Relaxed structures from a DFT study of N on O's site in amorphous Ga-Zn oxide (Ga:Zn = 5:1)

They can include metastable forms and reference structures, such as a clean host or a free molecule. Learned potentials proposed many of the starting structures, and made any amorphous part.

A periodic cell (Ga60NO101Zn12, charge +1), relaxed in r2SCAN:
174
Lattice="12.7669 0 0 0 12.7669 0 0 0 12.7669" pbc="T T T"
Ga 3.709 7.058 0.003
O 12.2 12.185 0.035
O 0.668 5.151 0.231
Ga 5.954 9.792 0.24
O 7.5 0.527 0.336
O 11.001 3.841 0.297
O 11.987 9.223 0.296
O 0.555 2.2 0.368
Ga 1.256 8.942 0.453
Ga 11.788 1.117 0.591
Ga 1.239 11.756 0.6
O 2.689 0.209 0.693
Ga 7.17 2.294 0.683
Zn 10.942 10.883 0.798
O 10.629 6.506 0.916
O 4.807 8.456 0.859
O 5.907 3.944 1.075
O 2.833 3.043 1.247
O 7.584 9.817 1.171
O 3.037 5.853 1.295
O 8.1 5.973 1.312
Zn 4.453 12.511 1.283
Zn 8.248 11.808 1.36
Ga 1.766 1.521 1.672
Ga 11.507 8.02 1.729
O 0.587 7.661 1.772
O 1.69 10.277 1.778
Ga 4.519 2.981 1.9
Ga 1.15 5.924 1.911
O 0.596 0.052 2.132
Ga 11.309 3.638 2.09
O 5.227 1.344 2.191
O 10.15 9.328 2.212
O 11.184 1.81 2.273
Ga 6.708 5.238 2.275
O 7.905 2.249 2.426
Ga 9.683 6.146 2.596
O 10.123 11.948 2.583
Ga 4.972 8.233 2.671
Ga 8.196 8.902 2.682
O 0.113 4.387 2.766
O 5.341 6.422 2.865
O 4.428 11.295 2.917
Ga 3.712 5.558 2.978
O 9.898 4.366 3.05
O 7.226 12.136 3.053
Ga 2.814 10.423 3.21
Ga 6.733 1.099 3.295
O 11.288 7.04 3.359
O 6.37 9.124 3.38
O 4.293 3.901 3.535
Ga 10.46 0.7 3.614
O 1.577 1.926 3.612
O 2.083 5.998 3.643
O 8.514 7.233 3.561
O 3.459 8.71 3.598
Ga 6.048 10.906 3.717
Ga 10.287 10.508 3.787
Ga 0.894 0.181 3.898
Ga 8.612 3.28 3.941
O 7.026 4.347 3.852
Ga 0.675 3.426 4.254
O 8.713 9.636 4.424
O 1.931 11.559 4.504
O 9.193 1.555 4.641
O 11.829 9.853 4.621
O 12.014 0.351 4.666
Ga 11.91 7.999 4.775
O 6.273 1.846 4.929
Ga 5.508 3.635 4.961
O 11.882 3.033 5.245
Ga 8.819 7.946 5.346
O 10.06 11.573 5.434
Ga 1.752 6.081 5.457
Zn 3.968 8.384 5.466
O 6.576 11.111 5.484
O 1.626 4.23 5.614
O 8.963 3.905 5.722
O 0.495 7.375 5.807
O 10.561 7.665 6.006
O 3.783 10.255 6.032
Ga 8.402 11.028 6.094
Ga 12.138 1.374 6.248
O 4.141 2.591 6.191
O 5.623 7.943 6.276
Ga 11.709 10.939 6.292
Ga 2.199 11.098 6.317
Ga 10.611 3.712 6.411
N 3.174 6.811 6.376
O 5.885 4.638 6.451
Zn 8.602 1.433 6.623
Zn 7.761 5.099 6.614
O 8.027 6.959 6.618
Ga 5.544 1.483 6.668
O 0.725 10.07 6.713
O 1.156 1.7 6.788
Ga 2.467 3.014 6.809
Ga 5.307 10.902 6.781
Zn 4.938 6.204 6.989
O 8.474 9.422 7.062
O 12.249 12.521 7.235
O 10.607 2 7.332
O 8.189 12.395 7.377
O 5.066 12.638 7.368
O 2.661 7.696 7.46
Ga 0.906 8.428 7.533
Ga 6.894 8.404 7.453
O 6.979 2.1 7.623
O 10.953 5.013 7.636
Ga 10.901 6.847 7.6
O 2.492 12.283 7.661
O 11.035 10.215 7.861
O 5.952 9.986 8.208
Ga 0.982 0.338 8.312
O 2.469 3.878 8.427
O 12.54 7.201 8.389
O 8.112 4.789 8.616
Ga 9.581 9.391 8.697
Zn 6.632 3.571 8.766
O 9.749 7.476 8.93
Ga 3.995 12.506 8.923
O 4.615 6.199 8.973
O 6.974 7.627 9.114
Ga 7.601 12.034 9.082
Ga 11.044 1.547 9.169
O 0.113 1.678 9.312
Ga 3.094 7.649 9.325
O 1.6 8.851 9.332
Ga 8.286 6.388 9.448
Ga 11.654 11.168 9.388
Zn 10.649 4.557 9.491
O 3.373 1.277 9.578
Ga 3.555 4.802 9.647
O 8.456 10.486 9.644
O 0.63 11.648 9.562
Zn 1.063 3.297 9.658
O 3.576 10.948 9.827
O 10.602 12.647 9.819
O 5.842 12.03 9.919
O 10.106 2.824 10.043
O 2.227 6.151 9.999
Ga 0.427 6.4 9.961
Ga 5.295 10.116 9.993
O 5.174 3.739 10.104
O 12.526 4.665 10.288
O 4.415 8.463 10.263
O 10.941 9.73 10.272
Ga 1.859 10.433 10.259
Ga 5.721 7.126 10.411
O 7.955 0.409 10.517
Ga 4.146 2.279 10.843
O 2.659 3.506 11.117
O 7.408 6.175 11.147
O 9.941 5.263 11.274
O 6.487 9.388 11.304
Ga 9.52 0.013 11.39
O 12.181 7.034 11.356
Ga 11.13 8.504 11.548
Zn 8.418 9.794 11.504
Ga 6.349 0.092 11.647
O 4.871 6.083 11.75
Ga 9.7 3.184 11.836
Zn 6.262 4.576 11.782
O 9.354 8.13 11.899
O 5.348 1.642 12.037
O 1.494 10.465 12.03
O 7.9 3.392 12.179
Ga 11.694 5.402 12.229
O 2.268 7.887 12.179
O 10.24 1.408 12.351
Ga 8.867 6.41 12.396
O 9.365 11.287 12.457
Ga 1.663 3.662 12.667
O 5.438 11.526 12.726

A periodic cell (Ga60NO101Zn12, charge +1), relaxed in HSE06:
174
Lattice="12.7669 0 0 0 12.7669 0 0 0 12.7669" pbc="T T T"
Ga 3.724 7.07 0.008
O 12.206 12.187 0.062
O 0.67 5.143 0.245
Ga 5.961 9.798 0.239
O 7.507 0.535 0.327
O 11.011 3.838 0.303
O 11.989 9.214 0.296
O 0.558 2.198 0.375
Ga 1.261 8.949 0.457
Ga 11.79 1.122 0.589
Ga 1.244 11.759 0.608
O 2.686 0.211 0.704
Ga 7.188 2.297 0.682
Zn 10.941 10.88 0.802
O 10.647 6.509 0.922
O 4.819 8.466 0.866
O 5.915 3.944 1.067
O 2.835 3.039 1.245
O 7.59 9.818 1.171
O 3.043 5.863 1.293
O 8.108 5.967 1.297
Zn 4.451 12.51 1.291
Zn 8.242 11.813 1.361
Ga 1.765 1.521 1.679
Ga 11.515 8.025 1.736
O 0.591 7.662 1.77
O 1.702 10.279 1.779
Ga 4.524 2.984 1.883
Ga 1.16 5.93 1.913
O 0.613 0.05 2.145
Ga 11.318 3.636 2.092
O 5.232 1.353 2.179
O 10.164 9.338 2.22
O 11.185 1.81 2.269
Ga 6.715 5.239 2.264
O 7.903 2.251 2.426
Ga 9.692 6.146 2.583
O 10.119 11.95 2.605
Ga 4.987 8.239 2.673
Ga 8.209 8.912 2.679
O 0.114 4.388 2.777
O 5.348 6.425 2.847
O 4.427 11.304 2.935
O 9.901 4.368 3.036
Ga 3.722 5.562 2.966
O 7.214 12.146 3.053
Ga 2.818 10.429 3.216
Ga 6.726 1.108 3.286
O 11.287 7.051 3.362
O 6.381 9.136 3.368
O 4.305 3.909 3.512
O 8.526 7.239 3.537
Ga 10.461 0.708 3.613
O 1.569 1.928 3.616
O 2.099 6.001 3.641
O 3.479 8.724 3.599
Ga 6.051 10.91 3.72
O 7.031 4.344 3.835
Ga 10.288 10.511 3.801
Ga 0.893 0.184 3.906
Ga 8.62 3.287 3.937
Ga 0.671 3.426 4.261
O 8.721 9.625 4.426
O 1.925 11.558 4.511
O 9.197 1.566 4.639
O 11.817 9.845 4.643
O 12.011 0.367 4.663
Ga 11.903 7.994 4.787
O 6.25 1.845 4.914
Ga 5.506 3.635 4.942
O 11.888 3.041 5.263
Ga 8.823 7.933 5.328
Ga 1.753 6.085 5.45
Zn 3.956 8.399 5.475
O 6.576 11.104 5.486
O 10.055 11.56 5.45
O 1.625 4.237 5.611
O 8.977 3.927 5.706
O 0.483 7.361 5.813
O 10.553 7.645 6.008
O 3.775 10.263 6.052
Ga 8.399 11.022 6.109
Ga 12.138 1.377 6.25
O 4.132 2.596 6.184
O 5.609 7.961 6.287
Ga 11.7 10.93 6.308
Ga 2.189 11.097 6.324
Ga 10.606 3.71 6.418
O 5.867 4.657 6.409
N 3.152 6.832 6.388
Zn 8.597 1.42 6.627
Zn 7.746 5.101 6.592
O 8.004 6.968 6.59
Ga 5.526 1.485 6.654
O 0.723 10.059 6.719
O 1.153 1.699 6.787
Ga 2.46 3.013 6.801
Ga 5.304 10.911 6.781
Zn 4.927 6.216 6.977
O 8.473 9.422 7.07
O 12.251 12.517 7.22
O 10.606 1.996 7.334
Ga 6.893 8.413 7.444
O 8.173 12.387 7.386
O 5.046 12.645 7.361
O 2.639 7.667 7.468
Ga 0.903 8.423 7.543
O 6.962 2.105 7.596
O 10.944 5.007 7.645
Ga 10.905 6.837 7.602
O 2.477 12.277 7.67
O 11.03 10.22 7.878
O 5.961 10.003 8.206
Ga 0.965 0.322 8.31
O 2.472 3.866 8.423
O 12.536 7.2 8.4
O 8.081 4.793 8.592
Ga 9.58 9.381 8.697
Zn 6.629 3.556 8.766
O 9.736 7.465 8.914
Ga 3.988 12.503 8.924
O 4.606 6.19 8.969
O 6.962 7.625 9.1
Ga 7.596 12.013 9.09
Ga 11.04 1.539 9.171
O 0.106 1.666 9.302
Ga 3.087 7.648 9.328
O 1.607 8.856 9.332
Ga 8.268 6.386 9.416
Ga 11.642 11.157 9.413
Zn 10.689 4.549 9.51
O 3.378 1.27 9.588
Ga 3.547 4.797 9.635
O 8.464 10.477 9.646
O 0.617 11.634 9.562
Zn 1.072 3.276 9.659
O 3.575 10.949 9.832
O 10.604 12.645 9.832
O 5.839 12.03 9.919
O 10.114 2.822 10.046
O 2.23 6.15 10.002
Ga 0.431 6.387 9.965
Ga 5.295 10.117 9.987
O 5.163 3.74 10.104
O 4.423 8.461 10.238
O 12.547 4.656 10.284
O 10.941 9.708 10.276
Ga 1.858 10.435 10.264
Ga 5.708 7.112 10.386
O 7.951 0.391 10.518
Ga 4.143 2.28 10.841
O 2.653 3.498 11.121
O 7.414 6.165 11.12
O 9.954 5.256 11.288
O 6.483 9.409 11.303
Ga 9.513 0.018 11.398
O 12.181 7.021 11.354
Zn 8.424 9.788 11.507
Ga 6.345 0.096 11.647
Ga 11.132 8.488 11.556
Ga 9.712 3.189 11.837
Zn 6.263 4.576 11.779
O 4.888 6.104 11.755
O 9.358 8.118 11.908
O 5.352 1.647 12.023
O 1.49 10.471 12.034
O 7.914 3.393 12.183
O 2.287 7.905 12.193
O 10.249 1.411 12.345
Ga 11.692 5.413 12.259
Ga 8.856 6.4 12.376
O 9.369 11.291 12.459
Ga 1.663 3.657 12.672
O 5.453 11.534 12.739

A periodic cell (Ga60NO101Zn12, net moment 1 μB), relaxed in r2SCAN:
174
Lattice="12.7669 0 0 0 12.7669 0 0 0 12.7669" pbc="T T T"
O 5.447 11.533 0.028
O 10.943 3.908 0.148
Ga 3.713 7.053 0.148
O 12.233 12.13 0.119
O 0.779 5.183 0.169
O 7.569 0.519 0.323
O 0.547 2.171 0.338
O 12.01 9.187 0.295
Ga 5.897 9.809 0.368
Ga 11.786 1.088 0.533
Ga 7.145 2.296 0.631
Ga 1.218 8.955 0.574
O 2.691 0.242 0.74
Ga 1.267 11.771 0.724
Zn 10.939 10.834 0.823
O 10.593 6.509 0.923
O 5.901 3.947 1.019
O 4.623 8.59 0.977
O 2.817 3.091 1.215
O 7.583 9.777 1.17
O 8.106 5.979 1.332
Zn 4.437 12.531 1.34
Zn 8.286 11.828 1.397
O 3.027 6.09 1.572
Ga 1.757 1.587 1.705
Ga 11.483 7.983 1.737
O 0.573 7.627 1.814
Ga 4.497 3.048 1.892
Ga 11.178 3.601 1.942
Ga 1.085 5.844 1.916
O 1.671 10.261 1.903
O 0.644 0.098 2.216
O 5.18 1.381 2.199
O 11.076 1.771 2.156
Ga 6.683 5.242 2.23
O 10.167 9.338 2.221
O 7.88 2.224 2.395
O 12.716 4.296 2.583
Ga 9.652 6.133 2.616
O 10.088 11.938 2.615
Ga 8.177 8.886 2.703
O 5.366 6.432 2.764
Ga 4.904 8.203 2.778
O 9.823 4.331 2.953
O 4.394 11.288 2.97
O 7.171 12.12 3.029
Ga 6.702 1.095 3.259
Ga 3.67 5.651 3.321
Ga 2.788 10.443 3.346
O 11.253 6.998 3.352
O 6.334 9.122 3.403
O 4.31 3.9 3.535
Ga 10.443 0.729 3.587
O 1.584 2.068 3.62
O 1.749 5.455 3.646
O 8.508 7.251 3.578
O 7.005 4.318 3.798
O 3.433 8.719 3.804
Ga 10.288 10.499 3.819
Ga 6.024 10.903 3.754
Ga 8.595 3.286 3.922
Ga 0.932 0.331 3.98
Ga 0.751 3.697 4.184
O 8.688 9.655 4.427
O 11.989 0.395 4.635
O 9.196 1.59 4.648
O 1.912 11.639 4.584
O 11.78 9.777 4.694
Ga 11.863 7.904 4.803
O 6.27 1.77 4.924
Ga 5.549 3.563 4.905
O 11.959 3.103 5.211
N 3.722 6.28 5.175
Ga 8.756 7.968 5.382
Ga 1.842 6.111 5.487
O 6.571 11.083 5.512
O 10.055 11.558 5.46
O 9.051 4.067 5.621
O 0.561 7.363 5.684
Zn 3.728 8.391 5.737
O 1.569 4.291 5.831
O 10.464 7.502 5.99
O 3.79 10.336 6.075
Ga 8.41 10.979 6.126
Ga 12.136 1.417 6.203
O 4.148 2.575 6.195
Ga 10.663 3.756 6.342
O 7.515 7.047 6.332
Ga 11.705 10.913 6.318
O 6.098 4.424 6.434
Ga 2.184 11.152 6.386
Zn 7.907 5.188 6.644
Zn 5.102 6.031 6.553
Zn 8.612 1.388 6.671
Ga 5.564 1.498 6.696
O 1.181 1.607 6.688
Ga 2.451 2.963 6.793
O 0.732 10.104 6.804
Ga 5.32 10.958 6.829
O 5.115 7.98 7.042
O 8.446 9.335 7.066
O 12.224 12.523 7.206
O 10.587 2.006 7.261
O 2.565 7.788 7.259
O 8.178 12.327 7.415
O 5.072 12.67 7.455
O 10.998 5 7.621
Ga 11.016 6.844 7.636
Ga 6.832 8.356 7.605
O 7.004 2.073 7.654
Ga 0.921 8.477 7.695
O 2.495 12.317 7.745
O 10.97 10.231 7.876
Ga 0.929 0.328 8.29
O 6.1 10.123 8.258
O 12.543 7.304 8.394
O 2.492 3.673 8.476
O 4.658 5.772 8.47
Zn 6.524 3.721 8.572
O 8.08 4.863 8.583
Ga 3.737 7.383 8.625
Ga 9.575 9.329 8.737
O 9.73 7.451 8.854
Ga 3.986 12.512 9.005
Ga 10.994 1.535 9.114
Ga 7.533 11.897 9.091
O 0.063 1.678 9.224
O 7.086 7.58 9.247
Ga 11.634 11.152 9.388
Zn 10.918 4.503 9.453
Ga 3.572 4.732 9.557
Ga 8.432 6.297 9.631
O 1.392 8.886 9.597
O 0.597 11.68 9.615
Zn 1.071 3.264 9.678
O 8.423 10.385 9.717
O 3.409 1.224 9.78
O 2.528 6.284 9.802
O 3.527 10.895 9.816
O 10.572 12.63 9.786
O 10.031 2.841 9.918
O 4.514 8.346 9.979
Ga 5.222 10.078 9.973
O 5.796 11.954 10.021
O 5.225 3.771 10.154
O 10.942 9.729 10.3
Ga 1.816 10.495 10.36
O 7.925 0.317 10.497
O 12.544 4.364 10.498
Ga 1.267 7.307 10.591
Ga 6.001 7.439 10.783
Ga 4.228 2.325 10.918
O 2.749 3.542 11.141
O 9.958 5.407 11.074
O 7.473 6.203 11.304
O 12.338 7.041 11.309
O 6.381 9.268 11.413
Ga 9.498 12.745 11.363
Ga 11.186 8.445 11.513
Zn 8.435 9.755 11.589
Ga 6.372 0.067 11.682
Ga 9.697 3.154 11.715
Zn 6.287 4.619 11.754
O 4.969 6.277 11.861
O 9.409 8.12 11.889
Ga 11.878 5.299 11.97
O 5.444 1.656 12.097
O 10.294 1.392 12.226
O 7.934 3.4 12.157
O 2.188 7.811 12.212
O 1.601 10.461 12.165
Ga 9.012 6.383 12.475
O 9.376 11.276 12.479
Ga 1.639 3.619 12.597

A periodic cell (Ga60NO101Zn12, net moment 1 μB), relaxed in HSE06:
174
Lattice="12.7669 0 0 0 12.7669 0 0 0 12.7669" pbc="T T T"
O 5.465 11.534 0.037
O 12.233 12.138 0.136
O 10.973 3.894 0.163
O 0.788 5.165 0.178
Ga 3.735 7.068 0.164
O 7.579 0.525 0.311
O 0.559 2.162 0.34
O 12.008 9.179 0.297
Ga 5.908 9.809 0.369
Ga 11.786 1.099 0.526
Ga 7.165 2.299 0.624
Ga 1.215 8.956 0.585
Ga 1.265 11.766 0.731
O 2.689 0.228 0.751
Zn 10.939 10.835 0.823
O 10.582 6.519 0.935
O 5.907 3.945 1.014
O 4.642 8.595 0.993
O 2.827 3.072 1.214
O 7.592 9.777 1.167
O 8.102 5.971 1.316
Zn 4.435 12.515 1.35
Zn 8.283 11.833 1.399
O 3.035 6.093 1.565
Ga 1.76 1.574 1.706
Ga 11.478 7.983 1.741
O 0.567 7.62 1.809
Ga 4.509 3.036 1.876
Ga 1.089 5.844 1.909
O 1.681 10.255 1.907
Ga 11.181 3.597 1.954
O 0.652 0.09 2.219
O 5.185 1.375 2.187
O 11.078 1.768 2.155
Ga 6.684 5.241 2.224
O 10.175 9.347 2.229
O 7.873 2.226 2.392
O 12.709 4.295 2.599
Ga 9.65 6.135 2.605
O 10.081 11.938 2.633
Ga 8.188 8.896 2.7
O 5.367 6.431 2.766
Ga 4.914 8.203 2.793
O 9.819 4.334 2.945
O 4.392 11.283 2.985
O 7.159 12.126 3.026
Ga 6.697 1.099 3.251
Ga 3.675 5.632 3.3
O 11.244 7.011 3.356
O 6.343 9.133 3.392
Ga 2.792 10.434 3.354
O 4.327 3.892 3.512
Ga 10.443 0.732 3.584
O 1.577 2.053 3.617
O 1.76 5.439 3.62
O 8.509 7.256 3.559
O 7.011 4.314 3.786
O 3.448 8.717 3.819
Ga 10.287 10.501 3.831
Ga 6.026 10.905 3.757
Ga 8.6 3.288 3.917
Ga 0.924 0.319 3.979
Ga 0.743 3.674 4.18
O 8.693 9.646 4.428
O 11.985 0.404 4.633
O 9.193 1.592 4.639
O 1.903 11.631 4.586
O 11.773 9.776 4.711
Ga 11.864 7.905 4.807
O 6.249 1.769 4.912
Ga 5.553 3.562 4.888
O 11.958 3.099 5.225
N 3.71 6.238 5.162
Ga 1.823 6.095 5.442
Ga 8.758 7.962 5.363
O 6.575 11.085 5.512
O 10.05 11.545 5.474
O 9.061 4.065 5.614
O 0.571 7.356 5.659
O 1.567 4.283 5.807
Zn 3.71 8.436 5.771
O 10.459 7.503 5.984
O 3.791 10.38 6.079
Ga 8.408 10.977 6.139
Ga 12.134 1.415 6.204
O 4.135 2.581 6.191
Ga 10.662 3.751 6.348
O 7.529 7.055 6.328
Ga 11.698 10.904 6.334
O 6.085 4.431 6.408
Ga 2.175 11.162 6.389
Zn 7.893 5.181 6.616
Zn 5.1 6.043 6.554
Zn 8.607 1.384 6.676
Ga 5.546 1.508 6.685
O 1.173 1.608 6.696
Ga 2.44 2.963 6.788
O 0.732 10.105 6.814
Ga 5.323 10.987 6.826
O 5.12 7.976 7.022
O 8.44 9.339 7.073
O 12.224 12.52 7.194
O 10.588 2.003 7.266
O 2.567 7.816 7.28
O 8.162 12.323 7.423
O 5.057 12.688 7.457
O 6.99 2.08 7.633
O 10.991 5.003 7.619
Ga 11.002 6.843 7.625
Ga 6.824 8.369 7.587
Ga 0.927 8.49 7.723
O 2.48 12.315 7.758
O 10.957 10.245 7.894
O 6.082 10.128 8.248
Ga 0.91 0.313 8.292
O 12.517 7.333 8.371
O 2.483 3.672 8.47
O 4.638 5.772 8.46
Zn 6.522 3.717 8.566
O 8.065 4.87 8.564
Ga 3.736 7.382 8.631
Ga 9.57 9.325 8.737
O 9.716 7.444 8.849
Ga 3.976 12.514 9.008
Ga 10.991 1.534 9.121
Ga 7.532 11.887 9.101
O 0.057 1.662 9.226
O 7.058 7.593 9.23
Ga 11.615 11.149 9.414
Zn 10.933 4.509 9.457
Ga 3.561 4.73 9.542
Ga 8.388 6.317 9.583
O 1.388 8.882 9.62
O 0.581 11.665 9.617
Zn 1.081 3.235 9.688
O 8.419 10.374 9.717
O 3.424 1.225 9.787
O 2.538 6.286 9.819
O 3.521 10.904 9.832
O 10.568 12.636 9.802
O 10.044 2.848 9.921
O 4.516 8.352 9.973
Ga 5.216 10.082 9.965
O 5.796 11.947 10.021
O 5.216 3.783 10.15
O 10.937 9.712 10.305
Ga 1.811 10.498 10.37
O 7.918 0.307 10.498
O 12.558 4.355 10.496
Ga 1.293 7.311 10.624
Ga 6.003 7.457 10.785
Ga 4.236 2.332 10.914
O 2.746 3.531 11.142
O 9.992 5.371 11.118
O 7.492 6.208 11.271
O 12.357 7.032 11.316
O 6.376 9.272 11.413
Ga 9.486 12.764 11.379
Ga 11.197 8.429 11.515
Zn 8.455 9.753 11.59
Ga 6.369 0.069 11.683
Ga 9.715 3.187 11.715
Zn 6.3 4.628 11.752
O 4.998 6.305 11.88
O 9.421 8.109 11.885
Ga 11.894 5.28 11.966
O 5.456 1.664 12.082
O 10.299 1.408 12.222
O 7.949 3.406 12.159
O 2.204 7.82 12.234
O 1.587 10.46 12.171
Ga 9.021 6.376 12.464
O 9.38 11.286 12.478
Ga 1.651 3.608 12.606

A periodic cell (Ga60NO101Zn12, charge -1), relaxed in r2SCAN:
174
Lattice="12.7669 0 0 0 12.7669 0 0 0 12.7669" pbc="T T T"
O 5.454 11.534 0.028
O 10.922 3.911 0.147
O 12.222 12.127 0.113
O 0.788 5.184 0.179
Ga 3.73 7.05 0.175
O 7.568 0.522 0.319
O 0.534 2.172 0.34
O 12.026 9.182 0.287
Ga 5.911 9.812 0.375
Ga 11.778 1.081 0.548
Ga 7.128 2.294 0.644
Ga 1.232 8.971 0.583
O 2.683 0.258 0.75
Ga 1.256 11.789 0.714
Zn 10.94 10.818 0.822
O 10.611 6.505 0.922
O 5.909 3.958 1.01
O 4.644 8.592 0.964
O 2.814 3.094 1.208
O 7.603 9.784 1.17
O 8.127 5.971 1.335
Zn 4.447 12.567 1.316
Zn 8.289 11.834 1.4
O 3.047 6.093 1.603
Ga 1.748 1.603 1.714
Ga 11.501 7.981 1.739
O 0.588 7.63 1.82
Ga 4.494 3.079 1.886
Ga 11.162 3.598 1.944
Ga 1.114 5.844 1.926
O 1.626 10.304 1.895
O 5.225 1.418 2.144
O 0.619 0.123 2.209
O 11.047 1.768 2.156
Ga 6.687 5.254 2.232
O 10.188 9.339 2.216
O 7.895 2.228 2.398
O 12.7 4.281 2.572
Ga 9.663 6.139 2.619
O 10.082 11.935 2.622
O 5.387 6.448 2.742
Ga 8.156 8.891 2.712
Ga 4.871 8.207 2.787
O 9.82 4.337 2.967
O 4.391 11.392 2.977
O 7.175 12.129 3.035
Ga 6.706 1.105 3.258
Ga 2.791 10.501 3.306
Ga 3.69 5.674 3.397
O 11.26 7 3.355
O 6.316 9.149 3.378
O 4.316 3.897 3.53
Ga 10.427 0.726 3.594
O 1.579 2.072 3.624
O 1.735 5.41 3.645
O 8.512 7.257 3.576
O 3.4 8.813 3.7
O 7.001 4.321 3.8
Ga 10.298 10.487 3.817
Ga 6.002 10.925 3.752
Ga 8.588 3.291 3.931
Ga 0.922 0.338 3.979
Ga 0.739 3.711 4.184
O 8.692 9.652 4.423
O 11.977 0.391 4.633
O 1.903 11.652 4.58
O 9.178 1.585 4.657
O 11.787 9.76 4.697
Ga 11.901 7.883 4.813
O 6.249 1.771 4.918
Ga 5.532 3.573 4.914
N 3.718 6.384 5.149
O 11.931 3.086 5.2
Ga 8.773 7.971 5.383
Ga 1.902 6.087 5.486
O 6.571 11.074 5.51
O 10.061 11.542 5.461
O 9.04 4.061 5.634
O 0.571 7.313 5.712
Zn 3.728 8.314 5.684
O 1.514 4.276 5.847
O 10.477 7.494 5.986
O 3.8 10.3 6.044
Ga 8.408 10.977 6.123
Ga 12.125 1.412 6.2
O 4.135 2.57 6.2
Ga 10.656 3.748 6.346
O 7.535 7.052 6.33
Ga 11.713 10.898 6.32
O 6.093 4.424 6.445
Ga 2.195 11.105 6.367
Zn 5.017 6.006 6.521
Zn 7.894 5.197 6.645
Zn 8.593 1.393 6.687
Ga 5.548 1.482 6.689
O 1.173 1.597 6.685
Ga 2.433 2.971 6.784
O 0.724 10.092 6.808
Ga 5.313 10.912 6.823
O 5.13 7.985 7.113
O 8.453 9.335 7.067
O 12.213 12.518 7.205
O 10.577 1.999 7.266
O 2.581 7.858 7.326
O 8.182 12.324 7.415
O 5.071 12.643 7.437
O 10.996 4.988 7.629
Ga 11.023 6.834 7.631
Ga 6.848 8.331 7.62
O 6.978 2.069 7.656
Ga 0.923 8.462 7.72
O 2.491 12.29 7.72
O 10.975 10.223 7.88
Ga 0.933 0.318 8.268
O 6.133 10.148 8.274
O 12.533 7.297 8.412
O 2.49 3.674 8.474
Zn 6.473 3.756 8.527
O 4.677 5.759 8.473
O 8.064 4.862 8.587
Ga 3.808 7.411 8.604
Ga 9.58 9.319 8.736
O 9.734 7.442 8.846
Ga 3.978 12.496 8.979
Ga 10.999 1.528 9.112
Ga 7.513 11.868 9.079
O 0.067 1.671 9.213
O 7.116 7.59 9.277
Ga 11.643 11.144 9.387
Zn 10.938 4.497 9.464
Ga 3.566 4.745 9.548
Ga 8.448 6.282 9.643
O 1.331 8.896 9.641
O 0.602 11.687 9.611
Zn 1.081 3.247 9.685
O 8.442 10.384 9.72
O 3.399 1.208 9.756
O 2.553 6.294 9.821
O 3.526 10.878 9.793
O 10.583 12.624 9.786
O 10.04 2.836 9.921
O 4.53 8.348 10.014
Ga 5.23 10.077 9.981
O 5.784 11.957 10.026
O 5.207 3.768 10.153
O 10.946 9.728 10.308
Ga 1.818 10.498 10.36
O 7.926 0.295 10.487
O 12.55 4.339 10.523
Ga 1.294 7.309 10.614
Ga 6.018 7.441 10.807
Ga 4.217 2.313 10.895
O 2.728 3.515 11.134
O 9.957 5.416 11.059
O 7.48 6.194 11.319
O 12.353 7.026 11.315
O 6.407 9.277 11.422
Ga 9.501 12.733 11.354
Ga 11.207 8.434 11.505
Zn 8.451 9.75 11.589
Ga 6.377 0.067 11.674
Ga 9.688 3.135 11.716
Zn 6.282 4.612 11.749
O 4.98 6.274 11.876
O 9.427 8.116 11.893
Ga 11.884 5.295 11.984
O 5.431 1.646 12.076
O 10.293 1.381 12.226
O 7.928 3.382 12.155
O 2.204 7.817 12.235
O 1.622 10.479 12.164
Ga 9.024 6.381 12.478
O 9.38 11.275 12.48
Ga 1.629 3.615 12.593
